Relaxed structures from a DFT study of interstitial C near the interface of SiO2 on the polar faces of 4H-SiC

They can include metastable forms and reference structures, such as a clean host or a free molecule. Learned potentials proposed many of the starting structures, and made any amorphous part.

A periodic cell (C92H8O63Si120, charge -1, net moment 1 μB), relaxed in r2SCAN:
283
Lattice="11.0972 0 0 -0.4268 11.089 0 -0.8096 0.6209 25.9901" pbc="T T T"
C 4.062 4.632 0.481
C 4.929 1.631 0.615
C 3.171 7.62 0.599
C 10.849 0.101 0.732
C 7.961 1.033 0.704
C 1.883 2.376 0.726
C 7.035 3.885 0.743
C 0.971 5.295 0.704
C 6.163 6.856 0.667
C 8.278 9.017 0.675
C 5.304 9.808 0.749
C 2.315 10.553 0.723
C 10.012 3.045 0.757
C 9.183 6.06 0.79
C 0.178 8.28 0.771
Si 2.754 5.85 1.147
Si 3.623 2.894 1.206
Si 7.035 10.311 1.242
Si 1.456 0.654 1.349
Si 6.597 2.17 1.313
Si 5.742 5.126 1.268
Si 7.855 7.314 1.333
Si 4.882 8.076 1.302
Si 1.89 8.81 1.31
Si 4.032 11.035 1.327
Si 0.603 3.572 1.358
Si 8.737 4.313 1.365
Si -0.227 6.578 1.415
Si 9.983 9.491 1.356
Si 9.634 1.355 1.467
C 3.617 2.897 3.124
C 2.75 5.842 3.095
C 1.464 0.661 3.224
C 6.599 2.147 3.194
C 0.614 3.602 3.231
C 8.737 4.355 3.232
C 5.732 5.109 3.163
C 7.876 7.313 3.214
C 4.885 8.059 3.179
C 1.897 8.796 3.192
C 10 9.515 3.237
C 7.039 10.302 3.157
C 4.034 11.025 3.2
C 9.606 1.379 3.298
C -0.223 6.566 3.267
Si 6.176 0.42 3.817
Si 3.18 1.173 3.814
Si 5.312 3.384 3.803
Si 2.333 4.127 3.786
Si 7.439 5.589 3.839
Si 4.45 6.333 3.803
Si 1.495 7.067 3.832
Si 6.592 8.566 3.819
Si 3.603 9.283 3.814
Si 0.211 1.889 3.901
Si 8.31 2.629 3.853
Si 10.445 4.839 3.876
Si 9.582 7.8 3.876
Si 0.62 10.021 3.86
Si 8.727 10.746 3.881
C 6.176 0.409 5.696
C 3.181 1.168 5.701
C 8.321 2.634 5.719
C 5.317 3.38 5.693
C 2.329 4.136 5.682
C 7.444 5.592 5.732
C 4.457 6.332 5.708
C 1.49 7.068 5.728
C 6.59 8.562 5.72
C 3.6 9.259 5.682
C 0.204 1.893 5.777
C 10.444 4.847 5.755
C 9.585 7.806 5.758
C 0.625 10.028 5.756
C 8.725 10.753 5.762
Si 6.614 2.142 6.3
Si 3.597 2.908 6.31
Si 4.027 10.974 6.277
Si 1.491 0.669 6.394
Si 9.582 1.394 6.382
Si 0.642 3.626 6.375
Si 8.731 4.357 6.366
Si 5.731 5.101 6.353
Si 2.762 5.84 6.37
Si -0.216 6.575 6.368
Si 7.864 7.326 6.362
Si 4.883 8.057 6.359
Si 1.91 8.791 6.375
Si 10.013 9.532 6.395
Si 7.011 10.281 6.387
C 6.621 2.145 8.149
C 4.016 10.945 8.101
C 3.597 2.918 8.176
C 8.733 4.355 8.245
C 5.731 5.105 8.243
C -0.213 6.582 8.243
C 7.863 7.335 8.238
C 1.491 0.678 8.288
C 9.574 1.395 8.259
C 0.655 3.625 8.257
C 2.762 5.838 8.271
C 4.888 8.06 8.258
C 1.909 8.795 8.268
C 10.014 9.542 8.278
C 7.009 10.291 8.284
Si 4.88 1.616 8.583
Si 6.99 3.841 8.841
Si 9.162 6.112 8.833
Si 7.849 0.935 8.927
Si 1.947 2.405 8.932
Si 10.046 3.108 8.857
Si 4.036 4.594 8.915
Si 1.057 5.347 8.912
Si 6.161 6.828 8.897
Si 3.191 7.566 8.919
Si 0.203 8.305 8.903
Si 8.294 9.057 8.909
Si 5.29 9.802 8.92
Si 2.358 10.531 8.906
Si -0.656 11.277 8.915
C 4.816 1.208 10.242
C 10.062 3.101 10.723
C 6.996 3.836 10.706
C 9.165 6.119 10.686
C 4.032 4.625 10.839
C 1.053 5.349 10.825
C 6.171 6.815 10.798
C 3.192 7.572 10.831
C 0.196 8.298 10.794
C 8.302 9.056 10.804
C 5.322 9.747 10.849
C 2.323 10.514 10.817
C -0.657 11.289 10.81
C 7.856 0.948 10.861
C 1.952 2.426 10.861
Si 8.739 4.355 11.13
Si 1.503 0.681 11.427
Si 5.773 5.079 11.413
Si -0.254 6.569 11.404
Si 7.883 7.305 11.397
Si 1.9 8.807 11.438
Si 10.021 9.553 11.405
Si 9.59 1.432 11.471
C 4.912 1.801 11.532
Si 0.62 3.626 11.472
Si 2.762 5.857 11.47
Si 4.907 8.047 11.488
Si 7.008 10.284 11.458
Si 4.043 11.007 11.502
Si 6.669 2.223 11.651
Si 3.58 2.999 11.7
C 8.745 4.333 12.862
C 1.498 0.684 13.293
C 5.822 5.075 13.313
C -0.279 6.546 13.308
C 7.907 7.277 13.298
C 1.88 8.795 13.318
C 10.023 9.568 13.28
C 0.57 3.638 13.433
C 2.776 5.863 13.388
C 4.918 8.038 13.436
C 7.025 10.28 13.353
C 9.606 1.458 13.459
C 4.017 10.919 13.495
C 6.697 2.192 13.575
C 3.553 2.974 13.644
Si 7.65 5.447 13.827
Si 10.212 4.813 13.868
Si 1.422 7.083 13.919
Si 9.601 7.825 13.861
Si 0.627 10.051 13.904
Si 8.734 10.784 13.949
Si 6.165 0.409 14.023
Si 3.188 1.135 14.015
Si 0.244 1.879 14.01
Si 8.403 2.896 13.982
Si 4.548 6.295 13.954
Si 6.659 8.526 13.978
Si 5.367 3.422 14.061
Si 2.224 4.221 14.127
Si 3.557 9.2 14.088
C 8.78 4.458 15.191
H 1.257 7.146 15.368
O 9.541 7.952 15.498
O 4.745 6.169 15.597
O 6.986 8.556 15.619
O 0.657 10.213 15.559
O 8.734 10.52 15.588
O 5.629 11.445 15.648
O 2.962 1.001 15.654
O 0.436 1.669 15.68
O 5.552 3.663 15.693
O 1.893 4.543 15.727
O 3.296 8.88 15.7
Si 8.482 9.007 16.145
Si 1.525 0.542 16.248
H 8.783 4.53 16.275
Si 5.152 4.945 16.585
H 10.404 1.772 17.098
Si 6.215 0.728 17.186
Si 2.349 5.141 17.161
O 2.393 6.753 17.206
Si 3.061 8.232 17.167
O 7.442 1.77 17.33
O 3.834 4.569 17.449
O 6.218 5.342 17.734
O 8.729 8.954 17.721
O 4.883 1.457 17.778
O 4.531 8.163 17.833
O 1.198 11.514 17.856
O 10.019 1.57 17.964
O 6.069 10.408 17.955
O 2.096 9.123 18.119
Si 8.596 2.161 18.387
O 1.463 4.562 18.388
O 8.681 3.784 18.533
O 8.926 6.484 18.725
Si 5.554 9.056 18.688
Si 8.37 7.992 18.961
Si 1.464 10.345 18.967
O 6.761 8.066 19.106
Si 4.553 2.212 19.174
O 2.986 2.584 19.317
Si 5.858 5.051 19.321
O 5.473 3.489 19.452
Si 8.681 5.079 19.505
Si 1.87 3.677 19.692
O 0.045 10.027 19.662
O 8.158 1.452 19.779
H 4.808 5.924 19.84
O 4.802 9.529 20.027
O 0.523 2.964 20.248
O 7.218 5.231 20.188
O 2.476 10.697 20.209
O 4.971 1.154 20.317
O 9.036 8.595 20.293
O 9.802 4.865 20.644
Si 4.033 10.765 20.7
Si 10.078 9.702 20.827
O 2.428 4.63 20.912
Si 8.655 1.171 21.282
Si -0.531 3.601 21.315
O 9.245 10.997 21.327
O 9.491 2.487 21.743
O 1.041 6.7 21.742
O -0.236 9.036 22.081
O 7.335 0.928 22.206
Si 1.635 5.253 22.186
O 4.497 10.669 22.251
O 0.388 4.232 22.517
Si 0.186 7.641 22.748
Si 5.614 11.526 23.071
O 9.954 6.799 23.184
O 2.515 5.534 23.514
O 5.227 1.587 23.826
O 1.135 7.913 24.036
O 8.83 4.457 24.075
O 4.079 3.702 24.189
O 3.935 8.174 24.242
O 6.674 8.247 24.243
O 2.62 1.573 24.331
O 9.777 2.032 24.299
O 5.079 5.984 24.282
O 2.384 10.107 24.303
O 8.705 10.374 24.303
O 6.159 10.654 24.304
O -0.003 11.229 24.301
Si 9.584 5.876 24.451
Si 3.674 5.18 24.594
Si 4.064 2.209 24.729
Si 2.441 8.555 24.745
Si 5.323 7.508 24.793
Si 7.317 9.665 24.816
Si 1.496 11.311 24.874
Si 9.633 11.62 24.863
Si 8.802 3.118 25.023
O 7.454 2.131 25.294
O -0.1 5.666 25.262
O 8.538 6.761 25.329
H 0.988 3.01 25.621
H 6.26 4.5 25.639
H 4.464 10.437 25.648
H -0.661 8.851 25.667

A periodic cell (C92H8O63Si120, charge +2), relaxed in r2SCAN:
283
Lattice="11.0972 0 0 -0.4268 11.089 0 -0.8096 0.6209 25.9901" pbc="T T T"
C 4.064 4.607 0.496
C 4.926 1.609 0.625
C 3.173 7.595 0.604
C 10.848 0.082 0.736
C 7.959 1.011 0.709
C 1.885 2.354 0.734
C 0.971 5.274 0.703
C 6.159 6.834 0.677
C 8.275 8.996 0.676
C 2.315 10.529 0.73
C 10.011 3.022 0.762
C 7.033 3.861 0.755
C 9.182 6.037 0.795
C 0.181 8.258 0.777
C 5.303 9.786 0.757
Si 2.754 5.826 1.139
Si 3.624 2.872 1.206
Si 7.033 10.291 1.236
Si 1.456 0.631 1.342
Si 6.594 2.145 1.314
Si 5.741 5.103 1.268
Si 7.853 7.292 1.325
Si 4.878 8.055 1.301
Si 1.894 8.787 1.306
Si 9.98 9.469 1.343
Si 4.031 11.013 1.326
Si 0.603 3.55 1.35
Si 8.737 4.287 1.363
Si -0.226 6.556 1.408
Si 9.632 1.334 1.463
C 3.618 2.869 3.141
C 2.75 5.814 3.104
C 1.465 0.637 3.232
C 6.594 2.121 3.21
C 0.617 3.579 3.239
C 8.734 4.326 3.245
C 5.731 5.083 3.176
C 7.874 7.288 3.217
C 4.879 8.039 3.192
C 1.902 8.771 3.202
C 9.996 9.489 3.233
C 7.033 10.28 3.167
C 4.033 11.003 3.213
C 9.599 1.357 3.306
C -0.223 6.54 3.269
Si 6.171 0.398 3.822
Si 3.182 1.147 3.813
Si 5.312 3.359 3.805
Si 2.338 4.098 3.784
Si 7.438 5.564 3.83
Si 4.448 6.31 3.792
Si 1.496 7.039 3.818
Si 6.591 8.541 3.806
Si 3.604 9.27 3.822
Si 0.616 9.991 3.837
Si 0.207 1.865 3.884
Si 8.298 2.602 3.858
Si 10.443 4.813 3.862
Si 9.58 7.773 3.859
Si 8.725 10.72 3.865
C 6.168 0.387 5.727
C 3.182 1.141 5.726
C 5.316 3.354 5.718
C 2.34 4.098 5.708
C 7.442 5.566 5.738
C 4.454 6.311 5.712
C 1.492 7.036 5.729
C 6.589 8.536 5.72
C 3.603 9.261 5.723
C 0.618 9.988 5.739
C 0.198 1.866 5.771
C 8.297 2.603 5.752
C 10.44 4.817 5.756
C 9.584 7.775 5.753
C 8.724 10.726 5.759
Si 1.477 0.624 6.341
Si 6.586 2.109 6.335
Si 3.614 2.869 6.324
Si 0.639 3.598 6.343
Si 5.728 5.083 6.336
Si -0.217 6.546 6.346
Si 7.865 7.3 6.34
Si 4.884 8.036 6.338
Si 1.904 8.76 6.348
Si 4.03 10.98 6.324
Si 9.576 1.366 6.359
Si 8.727 4.33 6.354
Si 2.765 5.813 6.353
Si 10.008 9.499 6.366
Si 7.014 10.251 6.364
C 1.47 0.613 8.238
C 6.578 2.104 8.242
C 3.616 2.857 8.239
C 0.651 3.597 8.248
C 5.724 5.088 8.248
C -0.211 6.548 8.237
C 7.864 7.31 8.23
C 4.021 10.961 8.223
C 9.573 1.369 8.251
C 8.732 4.327 8.253
C 2.766 5.811 8.28
C 4.886 8.037 8.253
C 1.9 8.756 8.254
C 10.009 9.507 8.266
C 7.013 10.261 8.273
Si 4.868 1.582 8.799
Si 1.914 2.331 8.797
Si 10.048 3.078 8.84
Si 6.989 3.837 8.826
Si 9.163 6.092 8.815
Si 7.865 0.899 8.898
Si 4.034 4.577 8.897
Si 1.06 5.321 8.892
Si 6.169 6.817 8.872
Si 3.189 7.546 8.894
Si 0.193 8.271 8.88
Si 8.295 9.028 8.884
Si 5.309 9.758 8.885
Si 2.322 10.475 8.863
Si -0.672 11.236 8.876
C 4.732 1.594 10.725
C 2.07 2.287 10.72
C 10.114 3.076 10.72
C 6.98 3.851 10.694
C 9.166 6.11 10.674
C 7.835 0.943 10.83
C 1.076 5.335 10.821
C 6.19 6.864 10.786
C 3.193 7.603 10.818
C 0.185 8.276 10.784
C 8.296 9.058 10.791
C 5.311 9.787 10.808
C 2.307 10.479 10.773
C -0.679 11.269 10.785
C 4.079 4.764 10.867
C 3.484 2.243 11.102
Si 8.762 4.343 11.103
Si 1.461 0.586 11.403
Si 5.848 5.158 11.415
Si -0.262 6.551 11.403
Si 7.904 7.316 11.391
Si 1.874 8.787 11.416
Si 10.009 9.531 11.396
Si 7.016 10.287 11.444
Si 9.578 1.425 11.459
Si 6.551 2.187 11.463
Si 0.676 3.616 11.477
Si 2.734 5.942 11.473
Si 4.906 8.072 11.469
Si 3.982 10.916 11.465
Si 3.737 3.577 12.19
C 8.75 4.339 12.829
C 1.492 0.704 13.258
C 5.817 5.093 13.313
C -0.282 6.54 13.311
C 7.904 7.282 13.29
C 1.874 8.815 13.294
C 10.015 9.568 13.265
C 7.016 10.294 13.334
C 9.586 1.456 13.436
C 6.59 2.2 13.421
C 0.594 3.632 13.437
C 2.781 5.869 13.405
C 4.917 8.079 13.411
C 4.015 11.016 13.381
Si 7.671 5.453 13.821
Si 8.374 2.886 13.895
C 3.591 3.041 13.913
Si 10.205 4.801 13.863
Si 1.403 7.111 13.928
Si 9.597 7.828 13.869
Si 0.607 10.057 13.902
Si 8.727 10.781 13.948
Si 6.165 0.434 13.987
Si 3.161 1.148 14.035
Si 0.228 1.879 14.008
Si 4.562 6.342 13.972
Si 6.666 8.542 13.98
Si 3.549 9.236 14.05
Si 5.458 3.468 14.193
Si 2.158 4.286 14.256
C 8.742 4.414 15.16
H 1.266 7.197 15.375
O 9.534 7.959 15.494
O 0.621 10.22 15.543
O 6.017 0.461 15.593
O 2.952 0.934 15.641
O 4.798 6.218 15.588
O 6.986 8.571 15.605
O 8.728 10.524 15.574
O 0.454 1.683 15.655
O 3.315 8.972 15.655
O 5.739 3.758 15.768
O 1.744 4.642 15.79
H 8.72 4.455 16.246
Si 8.48 9.016 16.163
Si 1.496 0.533 16.268
Si 5.185 5.026 16.637
Si 3.087 8.313 17.149
Si 6.222 0.768 17.167
H 10.426 1.908 17.16
Si 2.334 5.221 17.208
O 2.433 6.826 17.153
O 7.466 1.785 17.293
O 3.808 4.571 17.335
O 8.737 8.963 17.725
O 4.892 1.49 17.759
O 6.173 5.476 17.808
O 4.561 8.216 17.775
O 1.591 0.452 17.861
O 6.091 10.425 17.866
O 10.019 1.611 17.982
O 2.116 9.197 18.08
Si 8.582 2.185 18.402
O 8.637 3.81 18.526
O 1.495 4.669 18.458
O 8.904 6.493 18.72
Si 5.572 9.105 18.661
Si 8.37 8.003 18.978
Si 1.456 10.374 18.986
O 6.761 8.109 19.1
Si 4.552 2.25 19.161
O 2.986 2.632 19.265
O 5.471 3.535 19.399
Si 5.851 5.103 19.397
Si 8.676 5.095 19.522
Si 1.887 3.711 19.729
O 0.045 10.017 19.659
O 8.134 1.452 19.772
H 4.787 5.941 19.941
O 4.794 9.602 19.964
O 0.534 2.987 20.24
O 7.224 5.255 20.232
O 2.47 10.74 20.207
O 4.961 1.205 20.311
O 9.039 8.597 20.302
O 9.815 4.872 20.632
Si 4.031 10.811 20.693
Si 10.081 9.704 20.841
O 2.459 4.621 20.963
Si 8.651 1.175 21.279
Si -0.527 3.607 21.316
O 9.248 11.006 21.314
O 9.488 2.495 21.722
O 1.047 6.695 21.756
O -0.231 9.034 22.086
O 7.339 0.929 22.209
Si 1.637 5.252 22.219
O 4.505 10.68 22.231
O 0.384 4.23 22.526
Si 0.183 7.635 22.755
Si 5.621 11.519 23.074
O 9.952 6.79 23.189
O 2.503 5.534 23.553
O 5.232 1.57 23.841
O 8.827 4.44 24.079
O 1.123 7.907 24.051
O 4.068 3.682 24.195
O 3.936 8.149 24.246
O 2.616 1.555 24.342
O 9.771 2.009 24.293
O 5.084 5.956 24.3
O 6.678 8.219 24.252
O 2.398 10.09 24.312
O 8.706 10.349 24.308
O 6.157 10.629 24.298
O -0.002 11.204 24.308
Si 9.583 5.858 24.449
Si 3.675 5.16 24.604
Si 4.06 2.189 24.73
Si 2.443 8.534 24.742
Si 5.324 7.484 24.793
Si 7.316 9.641 24.809
Si 1.498 11.288 24.872
Si 9.632 11.599 24.856
Si 8.8 3.098 25.018
O 7.453 2.108 25.304
O -0.101 5.638 25.266
O 8.542 6.74 25.339
H 0.996 2.989 25.628
H 6.256 4.474 25.65
H -0.651 8.828 25.672
H 4.46 10.415 25.655

A periodic cell (C92H8O63Si120, charge -1, net moment 1 μB), relaxed in r2SCAN:
283
Lattice="11.0972 0 0 -0.4268 11.089 0 -0.8096 0.6209 25.9901" pbc="T T T"
C 4.069 4.637 0.491
C 4.936 1.636 0.626
C 3.179 7.627 0.61
C 10.858 0.107 0.74
C 7.968 1.039 0.713
C 1.892 2.381 0.735
C 0.979 5.302 0.711
C 6.167 6.864 0.679
C 8.285 9.025 0.684
C 2.324 10.559 0.734
C 10.021 3.051 0.762
C 7.04 3.891 0.752
C 9.191 6.069 0.794
C 0.19 8.288 0.783
C 5.311 9.815 0.761
Si 3.63 2.899 1.218
Si 2.761 5.856 1.157
Si 6.604 2.175 1.325
Si 5.748 5.132 1.279
Si 7.861 7.321 1.34
Si 4.887 8.085 1.318
Si 1.901 8.818 1.327
Si 7.041 10.319 1.254
Si 4.04 11.041 1.341
Si 1.466 0.66 1.359
Si 0.612 3.578 1.365
Si 8.745 4.321 1.368
Si -0.218 6.586 1.421
Si 9.991 9.498 1.365
Si 9.642 1.361 1.472
C 3.626 2.9 3.135
C 2.759 5.847 3.104
C 1.476 0.666 3.235
C 6.607 2.153 3.206
C 0.626 3.609 3.237
C 8.747 4.365 3.233
C 5.737 5.116 3.173
C 7.883 7.321 3.22
C 4.888 8.071 3.196
C 1.91 8.805 3.211
C 10.008 9.521 3.244
C 7.044 10.31 3.169
C 4.042 11.034 3.213
C 9.617 1.384 3.3
C -0.213 6.575 3.271
Si 6.18 0.427 3.835
Si 3.191 1.178 3.832
Si 5.317 3.39 3.817
Si 2.346 4.131 3.8
Si 7.446 5.595 3.843
Si 4.457 6.343 3.814
Si 1.506 7.073 3.841
Si 6.598 8.572 3.828
Si 3.614 9.302 3.844
Si 0.223 1.895 3.904
Si 8.322 2.638 3.852
Si 10.456 4.847 3.875
Si 9.589 7.805 3.88
Si 0.628 10.027 3.87
Si 8.734 10.752 3.886
C 6.179 0.419 5.717
C 3.189 1.172 5.722
C 8.34 2.644 5.71
C 5.321 3.384 5.706
C 2.347 4.135 5.698
C 10.458 4.856 5.749
C 7.448 5.597 5.733
C 4.462 6.346 5.718
C 1.503 7.074 5.736
C 6.595 8.568 5.726
C 3.612 9.293 5.726
C 0.218 1.898 5.776
C 9.591 7.809 5.761
C 0.629 10.03 5.765
C 8.731 10.758 5.767
Si 6.636 2.154 6.299
Si 3.608 2.898 6.347
Si 1.498 0.671 6.4
Si 9.597 1.402 6.375
Si 0.653 3.633 6.372
Si 8.746 4.367 6.356
Si 5.732 5.107 6.356
Si 2.772 5.841 6.382
Si -0.205 6.581 6.366
Si 7.868 7.329 6.361
Si 4.889 8.072 6.375
Si 1.918 8.797 6.386
Si 10.016 9.535 6.398
Si 7.016 10.285 6.392
Si 4.035 11.015 6.35
C 6.681 2.163 8.123
C 9.601 1.397 8.244
C 3.605 2.879 8.22
C 0.657 3.632 8.249
C 8.755 4.375 8.227
C 5.724 5.112 8.242
C -0.202 6.588 8.24
C 7.862 7.337 8.236
C 4.022 11.02 8.217
C 1.491 0.67 8.293
C 2.774 5.83 8.286
C 4.889 8.083 8.274
C 1.914 8.795 8.277
C 10.014 9.539 8.282
C 7.01 10.29 8.287
Si 4.989 1.678 8.732
Si 10.05 3.116 8.844
Si 7.011 3.866 8.812
Si 9.173 6.124 8.824
Si 7.882 0.933 8.899
Si 1.928 2.404 8.922
Si 4.043 4.559 8.935
Si 1.062 5.347 8.912
Si 6.157 6.836 8.892
Si 3.195 7.56 8.923
Si 0.203 8.304 8.904
Si 8.29 9.055 8.905
Si 5.29 9.836 8.944
Si 2.35 10.526 8.915
Si -0.649 11.272 8.909
C 5.349 1.745 10.405
C 10.041 3.113 10.707
C 7.064 3.927 10.661
C 9.176 6.149 10.676
C 7.988 0.916 10.816
C 1.834 2.426 10.84
C 1.044 5.348 10.829
C 6.154 6.825 10.794
C 3.184 7.553 10.838
C 0.175 8.285 10.798
C 8.279 9.053 10.801
C 2.283 10.46 10.812
C -0.639 11.265 10.802
C 4.022 4.569 10.864
C 5.277 9.801 10.869
Si 8.763 4.399 11.107
Si 1.482 0.666 11.421
C 4.404 1.512 11.426
Si 6.765 2.216 11.355
Si 5.772 5.07 11.391
Si -0.261 6.568 11.41
Si 7.872 7.305 11.392
Si 1.865 8.763 11.437
Si 10.003 9.545 11.4
Si 7.009 10.308 11.442
Si 9.641 1.423 11.452
Si 0.565 3.636 11.465
Si 2.755 5.834 11.48
Si 4.893 8.051 11.486
Si 3.422 2.963 11.69
Si 3.907 10.846 11.661
C 8.732 4.346 12.834
C 1.475 0.673 13.292
C 6.59 2.167 13.329
C 5.799 5.069 13.28
C -0.304 6.53 13.321
C 7.884 7.27 13.296
C 1.855 8.776 13.325
C 10.001 9.558 13.276
C 7.007 10.278 13.338
C 9.581 1.452 13.439
C 0.535 3.63 13.435
C 2.753 5.854 13.398
C 4.901 8.029 13.441
C 3.502 2.966 13.636
C 3.979 10.882 13.567
Si 7.616 5.433 13.807
Si 8.334 2.873 13.873
Si 10.171 4.79 13.878
Si 4.532 6.276 13.942
Si 1.394 7.065 13.933
Si 9.578 7.814 13.86
Si 0.603 10.038 13.905
Si 8.714 10.78 13.934
Si 6.149 0.418 13.966
Si 3.148 1.133 14.037
Si 0.212 1.874 14.011
Si 5.328 3.401 13.971
Si 6.644 8.523 13.975
Si 2.187 4.215 14.132
Si 3.528 9.159 14.117
C 8.688 4.399 15.159
H 1.238 7.136 15.384
O 9.521 7.951 15.496
O 6.095 0.492 15.592
O 5.555 3.602 15.61
O 4.747 6.122 15.579
O 6.972 8.572 15.616
O 0.64 10.2 15.56
O 8.723 10.528 15.574
O 2.93 1.006 15.67
O 0.406 1.652 15.681
O 1.843 4.536 15.729
O 3.272 8.848 15.72
Si 8.473 9.018 16.14
H 8.653 4.431 16.245
Si 1.494 0.53 16.256
Si 5.154 4.868 16.531
H 10.387 1.765 17.093
Si 6.212 0.766 17.156
Si 2.352 5.103 17.157
O 2.416 6.713 17.22
Si 3.049 8.202 17.189
O 7.437 1.797 17.356
O 3.832 4.488 17.39
O 6.222 5.265 17.678
O 8.744 8.974 17.713
O 4.875 1.473 17.764
O 4.523 8.157 17.841
O 6.042 10.411 17.872
O 1.187 11.49 17.861
O 10.017 1.559 17.965
O 2.072 9.088 18.131
Si 8.604 2.168 18.402
O 1.476 4.545 18.398
O 8.711 3.79 18.54
O 8.941 6.499 18.723
Si 5.562 9.071 18.653
Si 8.381 8.007 18.95
Si 1.462 10.325 18.975
O 6.77 8.078 19.06
Si 4.544 2.211 19.171
O 2.975 2.565 19.333
Si 5.856 5.042 19.275
O 5.454 3.491 19.462
Si 8.687 5.093 19.502
Si 1.868 3.667 19.709
H 4.806 5.939 19.75
O 0.046 10.026 19.681
O 8.166 1.457 19.792
O 4.846 9.553 20.007
O 7.208 5.244 20.148
O 2.493 10.676 20.201
O 4.977 1.153 20.306
O 0.509 2.973 20.259
O 9.023 8.612 20.293
O 9.789 4.88 20.66
Si 4.049 10.763 20.693
Si 10.073 9.706 20.842
O 2.429 4.623 20.924
Si 8.658 1.179 21.297
Si -0.541 3.615 21.328
O 9.251 11.006 21.344
O 9.484 2.501 21.757
O 1.053 6.705 21.751
O -0.242 9.033 22.09
O 7.335 0.933 22.214
Si 1.64 5.254 22.198
O 4.506 10.666 22.245
O 0.385 4.242 22.526
Si 0.194 7.642 22.758
Si 5.615 11.524 23.077
O 9.964 6.798 23.189
O 2.522 5.531 23.524
O 5.222 1.581 23.831
O 1.144 7.921 24.043
O 8.836 4.462 24.082
O 4.094 3.706 24.2
O 2.621 1.583 24.344
O 9.782 2.035 24.306
O 5.084 5.991 24.293
O 3.941 8.181 24.251
O 6.681 8.25 24.255
O 2.392 10.115 24.313
O 8.71 10.38 24.312
O 6.162 10.654 24.309
O 0.004 11.232 24.31
Si 9.593 5.879 24.46
Si 3.682 5.182 24.605
Si 4.069 2.212 24.74
Si 5.327 7.514 24.805
Si 2.448 8.562 24.756
Si 7.322 9.67 24.826
Si 1.503 11.317 24.886
Si 9.64 11.624 24.872
Si 8.808 3.123 25.03
O 7.457 2.139 25.301
O -0.09 5.671 25.269
O 8.551 6.772 25.334
H 0.999 3.013 25.63
H 6.262 4.504 25.648
H -0.643 8.864 25.678
H 4.469 10.443 25.66
